Relaxed surfaces of NiNb3F18 (P-1)

Miller indices refer to the conventional cell with roughly a = 8.5 Å, b = 8.5 Å, c = 9.5 Å, alpha = 81.4°, beta = 107.3°, gamma = 120.0°. A slab's termination, or an adsorbate's site, needn't be the most stable one. Unless it was free, the lattice is the bulk crystal's, which may come from another functional.

A (001) slab (72 F, 12 Nb and 4 Ni atoms, net moment 12 μB), relaxed in r2SCAN+rVV10 with the first 42 atoms held:
88
Lattice="8.5048 0 0 4.2516 7.358 0 0 0 30.717" pbc="T T F"
F 5.707 1.404 11.948
F 10.075 3.923 11.885
F 6.905 4.102 11.938
F 4.263 4.229 11.865
F 5.805 6.444 11.945
F 11.154 6.41 11.878
F 8.471 6.656 11.945
F 2.71 1.495 11.965
F 8.642 1.717 11.98
Nb 5.699 0.055 13.222
Nb 9.821 2.393 13.245
Nb 5.728 4.781 13.202
F 2.82 3.189 14.003
F 4.296 5.684 13.981
F 9.858 5.714 13.978
F 4.317 0.734 14.213
F 7.116 0.716 14.181
F 5.621 3.224 14.169
F 8.534 3.268 14.215
F 6.994 5.646 14.207
F 1.441 0.866 14.25
F 5.731 1.592 16.51
F 4.191 3.97 16.502
F 7.103 4.014 16.548
F 11.284 6.372 16.467
F 5.609 6.522 16.536
F 8.408 6.504 16.504
F 2.867 1.524 16.739
F 8.429 1.554 16.736
F 9.905 4.049 16.714
Nb 6.997 2.457 17.515
Nb 2.904 4.845 17.472
Nb 7.025 7.183 17.495
F 4.082 5.521 18.737
F 4.253 0.582 18.772
F 1.571 0.828 18.839
F 6.92 0.794 18.772
F 5.82 3.136 18.779
F 2.65 3.315 18.832
F 10.014 5.743 18.752
F 7.017 5.834 18.769
F 8.461 3.009 18.852
F 5.607 1.547 7.415
F 8.569 1.574 7.421
F 4.22 3.939 7.378
F 7.058 4.123 7.418
F 9.821 4.119 7.384
F 11.434 6.545 7.386
F 2.82 1.648 7.662
F 5.616 6.467 7.675
F 8.547 6.48 7.669
Nb 8.436 0.038 8.416
Nb 4.339 2.428 8.405
Nb 8.454 4.776 8.412
F 7.255 0.725 9.671
F 5.521 3.118 9.658
F 2.944 3.332 9.679
F 8.456 3.407 9.665
F 9.936 5.522 9.688
F 4.086 5.738 9.686
F 1.388 0.59 9.77
F 4.087 0.901 9.765
F 7.255 5.766 9.766
Ni 2.82 4.858 10.792
Ni 7.08 7.325 10.847
Ni 1.4 2.38 19.925
Ni 9.896 7.271 19.87
F 11.336 6.648 20.947
F 5.469 1.472 20.951
F 8.639 1.5 21.031
F 2.789 1.716 21.029
F 9.781 3.906 21.038
F 8.638 6.337 20.952
F 5.469 6.513 21.046
F 4.269 3.831 21.052
F 7.203 4.12 21.059
Nb 4.27 2.462 22.305
Nb 8.386 4.81 22.312
Nb 4.289 7.2 22.301
F 4.177 0.757 23.048
F 7.108 0.771 23.042
F 9.904 5.59 23.055
F 1.29 0.693 23.331
F 2.903 3.119 23.333
F 5.667 3.115 23.299
F 8.505 3.298 23.339
F 4.156 5.664 23.296
F 7.118 5.691 23.302

A (001) slab (72 F, 12 Nb and 4 Ni atoms, net moment 12 μB), relaxed in r2SCAN+rVV10:
88
Lattice="8.5048 0 0 4.2516 7.358 0 0 0 32.8778" pbc="T T F"
F 2.87 1.569 8.317
F 5.772 1.613 8.277
F 4.283 4.088 8.29
F 8.491 1.658 8.549
F 7.238 3.966 8.538
F 10.024 4.195 8.539
F 11.404 6.419 8.557
F 8.426 6.502 8.556
F 5.81 6.553 8.591
Nb 6.984 2.145 9.537
Ni 8.567 4.883 9.541
Nb 2.73 0.258 9.582
Nb 3.223 4.874 9.554
F 5.788 3.183 10.53
F 2.897 3.318 10.534
F 4.23 0.768 10.571
F 8.413 3.271 10.556
F 10.03 5.56 10.556
F 7.262 5.804 10.582
F 1.49 0.799 10.812
F 7.122 0.793 10.759
F 4.329 5.661 10.776
F 4.226 3.955 13.016
F 9.821 4.104 13.016
F 11.41 6.533 13.049
F 5.619 1.545 13.051
F 8.539 1.602 13.083
F 7.052 4.119 13.052
F 2.828 1.645 13.263
F 5.605 6.49 13.285
F 8.543 6.467 13.267
Nb 8.425 0.046 14.046
Nb 4.338 2.428 14.021
Nb 8.455 4.773 14.039
F 7.25 0.717 15.315
F 5.518 3.101 15.285
F 2.944 3.329 15.296
F 8.449 3.41 15.299
F 9.936 5.523 15.307
F 4.096 5.737 15.313
F 1.382 0.594 15.392
F 4.077 0.894 15.379
F 7.254 5.77 15.381
Ni 2.825 4.859 16.41
Ni 7.074 7.324 16.468
F 10.075 3.931 17.499
F 4.266 4.231 17.486
F 11.151 6.414 17.497
F 5.704 1.415 17.579
F 2.705 1.496 17.582
F 8.634 1.724 17.593
F 6.903 4.108 17.563
F 5.804 6.446 17.565
F 8.468 6.66 17.571
Nb 5.698 0.053 18.839
Nb 5.728 4.78 18.832
Nb 9.815 2.397 18.857
F 2.82 3.18 19.614
F 4.295 5.693 19.593
F 9.862 5.716 19.611
F 7.101 0.706 19.826
F 5.614 3.223 19.795
F 8.534 3.28 19.827
F 6.995 5.65 19.829
F 4.331 0.721 19.862
F 1.422 0.87 19.862
F 4.158 4.027 22.066
F 7.031 4.032 22.119
F 5.571 6.523 22.101
F 2.751 1.508 22.344
F 5.74 1.554 22.322
F 8.364 1.643 22.348
F 9.923 4.058 22.307
F 11.143 6.38 22.296
F 8.374 6.623 22.321
Nb 7.169 2.68 23.341
Nb 2.918 4.567 23.295
Nb 6.677 7.309 23.324
Ni 9.838 7.3 23.337
F 4.129 0.63 24.339
F 6.915 0.86 24.34
F 5.662 3.167 24.328
F 4.089 5.63 24.287
F 9.979 5.682 24.321
F 7 5.765 24.321
F 1.365 0.738 24.588
F 8.381 3.212 24.601
F 2.778 3.256 24.56

A (1-11) slab (108 F, 18 Nb and 6 Ni atoms, net moment 18 μB), relaxed in r2SCAN+rVV10:
132
Lattice="8.5048 0 0 2.8233 13.3362 0 0 0 33.6061" pbc="T T F"
F 8.839 5.047 7.42
F 7.184 3.335 8.844
F 9.998 9.593 9.13
Nb 8.511 4.558 9.155
F 1.397 3.324 9.272
F 4.29 3.602 9.273
F 7.411 5.992 9.549
F 1.56 5.83 9.755
F 5.598 1.552 10.538
F 2.855 1.529 10.588
F 8.489 1.312 10.745
F 2.778 7.955 10.717
F 5.683 7.82 10.793
F 8.643 8.139 10.801
Nb 4.224 2.704 10.902
Nb 9.77 9.637 10.981
Ni 2.777 6.207 11.129
F 2.807 10.689 11.093
F 8.481 10.932 11.15
F 8.361 4.219 11.19
F 3.001 4.338 11.31
F 5.717 4.101 11.366
F 4.202 6.397 12.299
F 6.939 6.184 12.383
F 4.231 12.948 12.408
F 7.14 13.069 12.392
Nb 8.617 0.897 12.527
F 1.446 6.263 12.456
F 9.911 13.172 12.496
Ni 7.102 4.31 12.638
Nb 5.755 7.845 12.646
F 4.215 2.538 12.747
F 7.201 2.442 12.822
F 4.379 9.031 12.838
F 10.052 9.119 12.761
F 7.125 9.026 12.889
F 1.267 2.289 12.95
F 8.502 4.575 13.88
F 2.623 4.569 14.018
F 5.755 11.231 13.958
F 5.829 4.369 14.068
Nb 7.012 12.554 14.146
F 2.874 11.364 14.218
F 8.444 11.364 14.205
F 5.596 7.134 14.354
Nb 1.447 5.924 14.496
F 8.498 7.089 14.473
F 3.005 0.566 14.622
F 8.345 0.742 14.553
F 2.717 7.235 14.614
F 5.651 0.526 14.78
F 4.387 2.822 15.635
F 4.159 9.434 15.627
F 7.038 9.31 15.732
F 9.856 9.464 15.656
F 1.447 2.59 15.848
F 6.968 2.661 15.779
Nb 2.77 10.595 15.907
Ni 7.087 0.785 16.001
Nb 5.564 4.181 16.098
F 7.061 5.29 16.132
F 4.275 5.482 16.204
F 6.914 12.173 16.198
F 10.077 12.245 16.241
F 1.355 5.419 16.259
F 4.255 12.02 16.345
F 8.471 1.035 17.261
F 2.867 7.635 17.347
F 2.649 0.81 17.365
F 5.812 0.882 17.408
F 8.451 7.572 17.402
F 5.665 7.765 17.474
Nb 7.162 8.874 17.508
Ni 5.639 12.27 17.606
Nb 1.451 2.46 17.699
F 5.758 10.393 17.827
F 2.774 10.464 17.758
F 2.87 3.591 17.95
F 5.688 3.745 17.874
F 8.567 3.621 17.979
F 8.339 10.232 17.971
F 7.075 12.528 18.826
F 1.505 5.82 18.992
F 9.721 12.489 18.984
F 4.228 5.965 19.134
Nb 2.774 7.131 19.11
F 4.381 12.313 19.053
F 7.13 5.92 19.252
F 1.348 1.691 19.388
F 4.282 1.691 19.402
Nb 5.714 0.501 19.46
F 6.897 8.686 19.538
F 6.971 1.823 19.648
F 10.103 8.486 19.588
F 4.224 8.479 19.726
F 5.601 4.028 20.717
F 2.954 10.765 20.656
F 2.674 3.936 20.845
F 8.348 4.024 20.768
F 5.525 10.612 20.784
F 8.511 10.516 20.859
Nb 6.971 5.21 20.96
Ni 5.624 8.745 20.968
F 2.775 6.791 21.15
Nb 4.109 12.157 21.079
F 5.638 13.218 21.11
F 8.495 0.106 21.198
F 5.787 6.87 21.223
F 8.41 13.321 21.214
F 8.524 6.658 21.307
F 7.009 8.953 22.24
F 9.725 8.717 22.296
F 4.365 8.836 22.416
F 4.245 2.122 22.456
F 1.415 2.365 22.513
Ni 9.949 6.847 22.477
Nb 2.956 3.417 22.625
Nb 8.502 10.351 22.704
F 4.083 4.915 22.805
F 7.043 5.234 22.813
F 1.444 5.099 22.889
F 4.237 11.742 22.861
F 9.871 11.526 23.018
F 7.128 11.503 23.068
F 2.661 7.225 23.851
F 5.315 7.062 24.057
F 8.436 9.452 24.333
F 2.825 9.731 24.334
F 2.728 3.461 24.476
Nb 4.215 8.496 24.451
F 5.542 9.72 24.762
F 3.888 8.008 26.186

A (011) slab (72 F, 12 Nb and 4 Ni atoms, net moment 12 μB), relaxed in r2SCAN+rVV10:
88
Lattice="8.4988 0 0 -1.4391 11.7062 0 0 0 29.1796" pbc="T T F"
F 2.575 7.672 7.422
F 1.367 3.19 8.375
F 4.131 9.258 9.128
Nb 2.845 7.944 9.21
F 7.001 8.977 9.375
F 4.075 6.583 9.474
F 1.474 9.18 9.479
F 1.415 6.62 9.727
F -0.009 1.791 10.115
F 2.804 1.473 10.171
Nb 1.554 2.817 10.187
F 2.73 4.276 10.319
F 0.035 4.519 10.256
F 5.675 4.526 10.446
F -0.069 10.795 10.962
F 5.664 10.819 10.975
Ni 0.125 6.102 11.098
Nb 7.031 9.62 11.114
F 2.819 10.921 11.235
F -0.229 7.9 11.256
F 2.979 8.049 11.332
F 5.605 8.159 11.441
F 1.253 3.029 12.034
F 7.144 5.7 12.19
F 4.412 5.929 12.243
F 6.97 3.01 12.329
F 4.237 3.055 12.317
Nb 5.624 4.248 12.275
F 1.439 5.824 12.316
Ni 4.235 7.748 12.702
F -0.067 0.641 12.913
F 7.165 9.512 12.963
Nb 2.709 11.122 13.047
F 5.648 0.524 13.138
F 2.846 0.707 13.104
F 4.127 9.585 13.162
F 1.544 9.71 13.347
F 2.841 7.319 13.949
F 0.248 7.294 14.022
F 5.696 4.693 14.082
F 5.529 7.531 14.09
F 2.822 4.745 14.183
F 0.142 4.638 14.371
Nb 1.427 5.932 14.473
Nb 0.039 0.961 14.707
F 1.324 2.255 14.809
F 7.142 2.149 14.997
F 4.268 2.2 15.097
F 2.997 11.068 15.09
F -0.221 11.305 15.157
F 5.685 11.28 15.231
F 6.982 8.889 15.832
F 4.317 6.369 16.041
F 4.398 9.015 16.017
F 7.119 6.186 16.076
Nb 5.817 7.477 16.132
F 1.361 9.087 16.216
F 1.533 6.252 16.267
Ni 4.29 10.851 16.478
F 5.553 0.965 16.937
F 0.027 1.069 16.864
Nb 4.34 2.645 16.905
F 5.728 3.838 16.862
F 2.995 3.883 16.851
F 2.82 1.193 16.99
F 0.213 3.864 17.146
F 2.92 10.44 17.738
F 5.547 10.551 17.847
F 5.707 7.678 17.945
F 0.256 10.699 17.924
Ni 1.341 0.791 18.082
Nb 1.495 8.979 18.066
F 0.096 7.805 18.217
F 2.862 7.781 18.204
F 4.29 2.367 18.734
F 1.431 2.374 18.923
F 7.234 2.618 18.861
Nb -0.088 4.076 18.992
F 7.161 5.42 19.009
F 1.475 5.102 19.064
F 0.051 0.273 19.453
F 5.89 0.31 19.705
F 7.051 9.419 19.701
F 1.525 9.622 19.804
Nb 5.681 10.655 19.97
F 4.395 9.341 20.052
F 0.099 3.703 20.804
F 5.951 10.927 21.757

A (-111) slab (72 F, 12 Nb and 4 Ni atoms, net moment 12 μB), relaxed in r2SCAN+rVV10:
88
Lattice="8.5048 0 0 2.8248 10.3366 0 0 0 32.4534" pbc="T T F"
F 1.79 2.129 7.098
F 4.568 1.815 7.715
F 5.827 10.114 8.217
Nb 2.879 1.616 8.478
F 3.151 3.248 9.369
F 5.89 3.812 9.455
F 8.612 3.703 9.651
F 1.61 1.259 9.819
F 4.299 1.029 10.213
F 7.109 1.442 10.228
Nb 7.148 3.241 10.642
F 4.076 5.035 11.72
F 7.049 4.725 11.764
F 1.413 4.852 11.832
F 2.96 10.165 11.822
Ni 4.124 1.433 11.937
F 5.588 2.616 11.918
F 4.316 7.812 12.05
F 5.616 10.323 11.956
F 2.807 2.673 12.087
F 8.351 2.579 12.234
Nb 2.835 4.618 12.996
Nb 4.181 9.385 12.978
F 4.477 0.929 13.669
F 1.286 0.97 13.872
F 5.705 6.084 13.85
F 2.783 6.192 13.931
F 7.127 1.034 14.006
Ni 8.526 2.347 14.08
F 1.449 3.645 14.127
F 4.05 3.715 14.077
F 8.494 5.944 14.062
F 8.564 9.119 14.074
F 2.895 8.925 14.217
F 5.572 9.066 14.187
F 7.243 3.72 14.392
Nb 6.976 5.636 15.096
Nb 5.7 0.225 15.244
F 5.567 1.991 15.806
F 8.636 2.1 15.954
F 7.095 7.242 15.967
F 9.958 7.335 16.098
F 2.71 2.204 16.171
F 4.247 7.331 16.198
F 5.797 4.836 16.283
F 7.084 10.047 16.256
F 9.878 10.043 16.356
F 8.376 4.94 16.499
F 4.236 10.135 16.486
F 2.94 5.05 16.647
Nb 2.807 6.816 17.21
Nb 1.53 1.404 17.358
F 1.263 3.321 18.061
F 8.436 8.453 18.236
F 7.057 3.396 18.326
F 5.759 8.312 18.267
F 8.517 1.096 18.392
F 4.456 3.326 18.377
Ni 8.486 4.694 18.373
F 9.884 6.006 18.447
F 2.767 8.258 18.38
F 5.724 0.849 18.522
F 2.802 0.957 18.603
F 7.221 6.071 18.582
F 4.03 6.112 18.784
Nb 5.671 2.422 19.458
Nb 7.151 7.993 19.475
F 8.66 4.461 20.219
F 5.7 4.368 20.366
F 7.015 9.565 20.404
F 2.918 4.425 20.536
Ni 4.382 5.607 20.517
F 5.715 7.055 20.498
F 7.094 2.189 20.621
F 8.372 7.213 20.632
F 4.43 2.006 20.733
F 1.458 2.316 20.689
Nb 1.358 3.799 21.811
F 9.902 5.599 22.225
F 4.207 6.012 22.241
F 6.897 5.782 22.634
F 8.399 3.338 22.802
F 2.616 3.229 22.998
F 5.355 3.793 23.085
Nb 5.628 5.425 23.976
F 5.504 7.263 24.237
F 3.938 5.225 24.739
F 6.717 4.912 25.355

A (10-2) slab (108 F, 18 Nb and 6 Ni atoms, net moment 18 μB), relaxed in r2SCAN+rVV10 with the first 86 atoms held:
132
Lattice="8.4981 0 0 1.3863 15.2736 0 0 0 32.3785" pbc="T T F"
F 2.806 8.63 11.822
F 5.725 8.611 11.766
Nb 1.525 7.34 12.062
F 5.643 1.839 12.383
F 2.979 1.991 12.52
F 8.333 2.069 12.453
Ni 8.512 3.965 12.52
F 5.632 5.788 12.511
F 8.627 5.855 12.552
F 2.697 6.045 12.69
Nb 7.122 0.476 12.939
F 4.352 10.581 13.179
F 4.221 14.504 13.274
F 1.412 14.623 13.309
F 1.453 10.471 13.432
F 7.052 10.46 13.396
F 7.127 14.619 13.353
Nb 5.611 9.282 13.469
F 1.447 3.81 13.764
F 4.074 3.863 13.922
F 7.252 4.063 13.942
F 1.258 7.782 14.06
F 4.436 7.982 14.081
F 7.063 8.035 14.239
Nb 2.899 2.563 14.533
F 1.458 1.385 14.606
F 7.057 1.374 14.571
F 2.77 12.499 14.649
F 8.485 12.495 14.694
F 5.676 12.615 14.728
F 4.158 1.264 14.824
Nb 1.388 11.369 15.064
F 5.813 5.799 15.313
F 8.381 5.99 15.45
F 2.878 6.057 15.491
Ni 8.496 7.88 15.482
F 8.675 9.776 15.549
F 5.531 9.854 15.483
F 2.867 10.006 15.619
Nb 6.985 4.505 15.941
F 8.503 3.437 16.091
F 1.482 14.534 16.142
F 2.785 3.234 16.236
F 5.704 3.215 16.18
F 7.061 14.552 16.199
F 4.262 14.33 16.287
Nb 5.78 13.262 16.438
F 1.4 7.761 16.759
F 4.09 7.991 16.829
F 7.234 7.913 16.896
Ni 4.269 9.887 16.896
F 1.388 11.71 16.887
F 4.384 11.778 16.928
F 6.952 11.968 17.066
Nb 2.879 6.399 17.315
F 7.22 1.23 17.555
F 7.09 5.153 17.65
F 1.497 5.268 17.729
F 4.28 5.272 17.685
F 1.423 1.109 17.772
F 4.321 1.12 17.808
Nb 9.866 15.205 17.845
F 5.702 9.732 18.14
F 8.329 9.785 18.298
F 3.009 9.985 18.318
F 5.513 13.705 18.436
F 8.691 13.905 18.457
F 2.82 13.958 18.615
F 2.814 7.297 18.947
Nb 7.154 8.485 18.91
F 5.638 3.148 19.026
F 5.713 7.307 18.982
F 2.855 3.144 19.07
F 8.544 3.264 19.104
F 8.413 7.186 19.2
Nb 4.256 2.017 19.44
F 1.57 11.722 19.689
F 4.138 11.912 19.826
F 3.046 0.425 19.925
F 8.399 0.503 19.859
F 7.133 11.98 19.867
Ni 4.253 13.802 19.858
F 5.735 0.655 19.996
Nb 2.742 10.428 20.317
F 1.461 9.138 20.556
F 7.04 9.156 20.612
F 1.76 2.743 7.395
F 8.603 4.562 8.659
Nb 1.438 3.382 9.081
F 5.714 4.444 9.111
F 2.826 4.623 9.091
F 0.36 1.978 9.612
F 4.246 13.58 9.7
F 3.025 2.177 9.769
F 7.007 6.549 10.225
F 4.249 6.563 10.272
F 1.419 6.722 10.338
Nb 5.631 5.434 10.688
F 4.206 0.133 11.01
F 1.586 0.032 11.136
F 7.093 0.2 11.1
F 1.28 3.907 11.076
Ni 4.234 1.915 11.159
F 4.47 3.805 11.205
F 7.133 4.08 11.242
Nb 4.02 13.8 11.544
F 2.724 12.53 11.808
F 5.6 12.84 11.784
F 8.501 8.396 11.904
F 4.264 9.371 20.475
F 7.165 4.928 20.595
F 1.543 5.237 20.571
Nb 8.745 3.968 20.834
F 5.632 13.688 21.137
Ni 7.145 0.578 21.22
F 1.294 2.461 21.243
F 8.295 13.962 21.174
F 4.286 2.294 21.278
F 2.987 13.861 21.303
F 7.173 2.36 21.369
Nb 7.134 12.333 21.691
F 2.848 11.046 22.04
F 8.516 11.204 22.106
F 5.758 11.218 22.154
F 8.354 0.317 22.609
F 8.519 4.187 22.679
F 2.521 0.516 22.766
F 1.441 13.144 23.287
F 7.051 13.324 23.268
Nb 2.829 14.385 23.298
F 4.162 13.205 23.719
F 2.506 15.024 24.984

A (010) slab (72 F, 12 Nb and 4 Ni atoms, net moment 12 μB), relaxed in r2SCAN+rVV10 with the first 56 atoms held:
88
Lattice="8.4988 0 0 2.8036 9.0768 0 0 0 32.5528" pbc="T T F"
F 9.926 7.965 12.041
F 4.184 3.427 12.132
F 1.479 3.192 12.206
F 7.058 3.218 12.2
F 4.084 7.986 12.248
F 7.253 8.047 12.268
F 8.319 1.101 12.921
F 2.989 1.162 12.942
F 8.514 5.93 12.99
F 5.594 5.956 12.983
F 5.646 1.183 13.149
F 2.89 5.721 13.058
Ni 4.265 0.067 13.813
Nb 7.122 2.465 13.903
Nb 4.169 6.715 13.912
F 5.64 8.06 14.447
F 8.523 3.437 14.576
F 5.738 3.472 14.555
F 3.005 7.991 14.59
F 2.854 3.429 14.719
F 8.335 8.074 14.753
F 7.126 1.204 15.265
F 4.14 1.17 15.356
F 9.885 5.773 15.433
F 4.305 5.76 15.472
F 7.092 5.961 15.516
F 1.562 1.163 15.576
Nb 2.738 2.429 16.251
Nb 8.591 6.742 16.302
F 4.237 3.211 17.037
F 9.767 8.008 16.976
F 1.445 3.399 17.119
F 7.024 3.411 17.081
F 7.189 8.002 17.197
F 4.203 7.967 17.288
F 2.994 1.097 17.8
F 8.475 5.742 17.833
F 8.324 1.181 17.963
F 2.806 5.734 17.977
F 5.592 5.7 17.998
F 5.689 1.111 18.106
Nb 7.16 2.457 18.641
Ni 4.26 0.028 18.739
Nb 4.207 6.707 18.65
F 5.683 7.989 19.404
F 8.44 3.45 19.495
F 2.816 3.241 19.563
F 5.735 3.216 19.569
F 8.34 8.01 19.611
F 3.01 8.07 19.631
F 4.077 1.125 20.285
F 7.245 1.186 20.305
F 9.85 5.979 20.346
F 7.146 5.745 20.421
F 4.271 5.954 20.353
F 1.404 1.206 20.512
F 4.187 8.23 7.54
F 5.458 5.706 7.91
F 2.647 6.198 8.157
Nb 4.29 6.83 8.764
F 2.703 3.359 9.709
F 5.477 7.895 9.765
F 2.82 8.231 9.816
F 8.453 7.96 9.957
F 4.016 5.862 10.356
F 4.014 1.142 10.569
F 7.015 5.669 10.594
F 9.758 5.655 10.613
F 1.33 1.16 10.776
Nb 2.898 2.44 11.274
Nb 8.384 6.661 11.276
Ni 2.811 9.035 11.414
Ni 8.518 0.137 21.139
Nb 2.945 2.51 21.277
Nb 8.431 6.732 21.279
F 9.999 8.012 21.777
F 1.571 3.517 21.939
F 4.314 3.503 21.958
F 7.315 8.029 21.983
F 7.313 3.31 22.197
F 2.876 1.211 22.596
F 8.509 0.941 22.737
F 5.853 1.277 22.788
F 8.627 5.813 22.843
Nb 7.039 2.341 23.788
F 8.683 2.974 24.396
F 5.871 3.466 24.643
F 7.143 0.941 25.013

A (001) slab (108 F, 18 Nb and 6 Ni atoms, net moment 18 μB), relaxed in r2SCAN+rVV10 with the first 44 atoms held:
132
Lattice="8.5048 0 0 4.2516 7.358 0 0 0 39.7937" pbc="T T F"
F 5.731 1.592 16.51
F 4.191 3.97 16.502
F 7.103 4.014 16.548
F 11.284 6.372 16.467
F 5.609 6.522 16.536
F 8.408 6.504 16.504
F 2.867 1.524 16.739
F 8.429 1.554 16.736
F 9.905 4.049 16.714
Nb 6.997 2.457 17.515
Nb 2.904 4.845 17.472
Nb 7.025 7.183 17.495
F 4.082 5.521 18.737
F 4.253 0.582 18.772
F 1.571 0.828 18.839
F 6.92 0.794 18.772
F 5.82 3.136 18.779
F 2.65 3.315 18.832
F 10.014 5.743 18.752
F 7.017 5.834 18.769
F 8.461 3.009 18.852
Ni 1.401 2.381 19.925
Ni 9.895 7.27 19.869
F 11.34 6.642 20.942
F 5.474 1.464 20.955
F 8.63 1.499 21.022
F 2.791 1.711 21.022
F 4.279 3.816 21.025
F 9.787 3.907 21.042
F 8.646 6.335 20.962
F 5.476 6.514 21.015
F 7.214 4.13 21.057
Nb 4.271 2.467 22.299
Nb 8.392 4.806 22.322
Nb 4.3 7.193 22.279
F 7.12 0.738 23.058
F 4.178 0.768 23.055
F 9.896 5.601 23.08
F 4.193 5.637 23.246
F 1.314 0.7 23.284
F 2.888 3.146 23.289
F 5.687 3.129 23.258
F 8.517 3.279 23.327
F 7.106 5.681 23.292
F 5.607 1.547 7.415
F 8.569 1.574 7.421
F 4.22 3.939 7.378
F 7.058 4.123 7.418
F 9.821 4.119 7.384
F 11.434 6.545 7.386
F 2.82 1.648 7.662
F 5.616 6.467 7.675
F 8.547 6.48 7.669
Nb 8.436 0.038 8.416
Nb 4.339 2.428 8.405
Nb 8.454 4.776 8.412
F 7.255 0.725 9.671
F 5.521 3.118 9.658
F 2.944 3.332 9.679
F 8.456 3.407 9.665
F 9.936 5.522 9.688
F 4.086 5.738 9.686
F 1.388 0.59 9.77
F 4.087 0.901 9.765
F 7.255 5.766 9.766
Ni 2.82 4.858 10.792
Ni 7.08 7.325 10.847
F 5.707 1.404 11.948
F 10.075 3.923 11.885
F 6.905 4.102 11.938
F 4.263 4.229 11.865
F 5.805 6.444 11.945
F 11.154 6.41 11.878
F 8.471 6.656 11.945
F 2.71 1.495 11.965
F 8.642 1.717 11.98
Nb 5.699 0.055 13.222
Nb 9.821 2.393 13.245
Nb 5.728 4.781 13.202
F 2.82 3.189 14.003
F 4.296 5.684 13.981
F 9.858 5.714 13.978
F 4.317 0.734 14.213
F 7.116 0.716 14.181
F 5.621 3.224 14.169
F 8.534 3.268 14.215
F 6.994 5.646 14.207
F 1.441 0.866 14.25
F 5.604 1.426 25.544
F 2.728 1.559 25.581
F 8.434 1.576 25.612
F 4.303 4.005 25.587
F 5.675 6.426 25.625
F 11.267 6.383 25.578
F 9.943 3.937 25.816
F 7.001 3.967 25.813
F 8.477 6.462 25.79
Nb 9.981 7.258 26.549
Nb 1.345 2.238 26.572
Nb 5.568 4.87 26.592
F 6.907 0.576 27.814
F 4.334 0.798 27.828
F 1.337 0.889 27.846
F 2.825 2.995 27.848
F 5.491 3.206 27.848
F 8.647 3.241 27.916
F 7.033 5.421 27.929
F 4.392 5.549 27.855
F 9.726 5.728 27.909
Ni 4.216 2.326 28.946
Ni 8.476 4.792 29.001
F 2.958 1.392 30.029
F 5.656 1.702 30.024
F 4.041 3.885 30.028
F 8.294 1.567 30.123
F 7.21 3.912 30.108
F 9.865 4.128 30.106
F 11.345 6.244 30.129
F 8.352 6.318 30.115
F 5.775 6.532 30.136
Nb 7.113 2.255 31.378
Nb 2.842 4.875 31.382
Nb 6.958 7.223 31.389
F 4.224 0.644 32.132
F 2.749 3.17 32.125
F 5.68 3.184 32.118
F 1.438 0.746 32.379
F 6.98 0.719 32.372
F 8.367 3.105 32.408
F 4.238 5.528 32.376
F 9.98 5.531 32.409
F 7.077 5.711 32.416
